Relaxed structures: WSSe on phosphorene

In the stack, the two sheets are strained by up to about 3% to share a cell.

The stack (P24S10Se10W10), relaxed in r2SCAN+rVV10:
54
Lattice="5.6218 0 0 0.0935 16.0972 0 0 0 22.8381" pbc="T T F"
P 5.287 0.248 7.001
P 5.035 2.434 6.993
P 1.556 2.932 6.996
P 1.302 5.117 6.994
P 3.444 5.613 7
P 3.192 7.8 7.001
P 5.335 8.298 6.997
P 5.082 10.485 6.997
P 1.602 10.98 6.998
P 1.349 13.166 6.998
P 3.491 13.663 6.989
P 3.238 15.85 6.998
P 2.477 0.248 9.087
P 2.225 2.439 9.084
P 4.374 2.925 9.078
P 4.11 5.115 9.086
P 0.633 5.616 9.078
P 0.375 7.803 9.083
P 2.527 8.294 9.089
P 2.272 10.483 9.085
P 4.417 10.983 9.083
P 4.153 13.172 9.072
P 0.681 13.659 9.086
P 0.425 15.85 9.09
Se 4.061 0.169 12.602
Se 1.253 1.776 12.604
Se 4.075 3.393 12.61
Se 1.279 4.996 12.607
Se 4.096 6.611 12.601
Se 1.297 8.219 12.609
Se 4.113 9.823 12.604
Se 1.311 11.441 12.602
Se 4.136 13.046 12.612
Se 1.333 14.659 12.606
W 0.308 0.171 14.31
W 3.127 1.78 14.307
W 0.327 3.389 14.309
W 3.148 5.003 14.311
W 0.345 6.609 14.308
W 3.167 8.219 14.31
W 0.363 9.831 14.308
W 3.183 11.437 14.308
W 0.385 13.049 14.311
W 3.204 14.66 14.31
S 4.058 0.17 15.841
S 1.257 1.779 15.842
S 4.077 3.388 15.841
S 1.277 4.998 15.841
S 4.095 6.609 15.843
S 1.294 8.218 15.841
S 4.114 9.828 15.842
S 1.313 11.436 15.842
S 4.134 13.046 15.841
S 1.331 14.657 15.843
